Relaxed surfaces of ScPt2Si (Cmcm)

Miller indices refer to the conventional cell with roughly a = 3.7 Å, b = 9.8 Å, c = 7.0 Å. A slab's termination, or an adsorbate's site, needn't be the most stable one. Unless it was free, the lattice is the bulk crystal's, which may come from another functional.

A (130) slab (12 Pt, 6 Sc and 6 Si atoms), relaxed in RPBE:
24
Lattice="7.0607 0 0 0 7.5088 0 0 0 21.375" pbc="T T F"
Si 5.296 6.23 7.524
Sc 5.296 3.32 7.971
Pt 3.908 0.701 8.061
Pt 6.683 0.701 8.061
Pt 0.287 5.297 8.495
Pt 3.243 5.297 8.495
Sc 1.765 2.781 8.572
Si 1.765 7.308 8.599
Si 5.296 1.288 9.961
Sc 5.296 5.818 10.443
Pt 3.886 3.313 10.463
Pt 6.705 3.313 10.463
Pt 0.356 0.394 10.912
Pt 3.174 0.394 10.912
Sc 1.765 5.399 10.932
Si 1.765 2.419 11.414
Sc 5.296 0.927 12.803
Si 5.296 3.909 12.776
Pt 3.817 5.919 12.88
Pt 6.774 5.919 12.88
Pt 0.378 3.006 13.314
Pt 3.153 3.006 13.314
Sc 1.765 0.388 13.404
Si 1.765 4.986 13.851

A (130) slab with O added as an adsorbate (1 O, 12 Pt, 6 Sc and 6 Si atoms), relaxed in RPBE with the first 12 atoms held:
25
Lattice="7.0607 0 0 0 7.5088 0 0 0 21.375" pbc="T T F"
Si 5.296 6.23 6.274
Sc 5.296 3.32 6.721
Pt 3.908 0.701 6.811
Pt 6.683 0.701 6.811
Pt 0.287 5.297 7.245
Pt 3.243 5.297 7.245
Sc 1.765 2.781 7.322
Si 1.765 7.308 7.349
Si 5.296 1.288 8.711
Pt 3.886 3.313 9.213
Pt 6.705 3.313 9.213
Sc 5.296 5.818 9.193
Pt 0.361 0.429 9.656
Pt 3.169 0.429 9.656
Sc 1.765 5.414 9.708
Si 1.765 2.418 10.204
Sc 5.296 0.998 11.503
Pt 3.857 5.947 11.503
Pt 6.734 5.947 11.503
Si 5.296 3.923 11.551
Pt 0.387 3.097 12.096
Pt 3.143 3.097 12.096
Sc 1.765 0.379 12.331
Si 1.765 5.094 12.647
O 1.765 6.378 13.696

A (130) slab with O added as an adsorbate (1 O, 12 Pt, 6 Sc and 6 Si atoms), relaxed in RPBE with the first 12 atoms held:
25
Lattice="7.0607 0 0 0 7.5088 0 0 0 21.375" pbc="T T F"
Si 5.296 6.23 6.274
Sc 5.296 3.32 6.721
Pt 3.908 0.701 6.811
Pt 6.683 0.701 6.811
Pt 0.287 5.297 7.245
Pt 3.243 5.297 7.245
Sc 1.765 2.781 7.322
Si 1.765 7.308 7.349
Si 5.296 1.288 8.711
Pt 3.886 3.313 9.213
Pt 6.705 3.313 9.213
Sc 5.296 5.818 9.193
Pt 0.367 0.372 9.626
Pt 3.214 0.418 9.733
Sc 1.806 5.407 9.677
Si 1.734 2.395 10.173
Si 5.259 3.883 11.421
Pt 6.81 5.787 11.499
Pt 3.836 5.876 11.617
Sc 5.429 0.843 11.738
Pt 3.138 2.978 12.022
Pt 0.352 3.141 12.183
Sc 1.564 0.421 12.278
Si 1.816 4.997 12.602
O 6.925 1.122 12.995
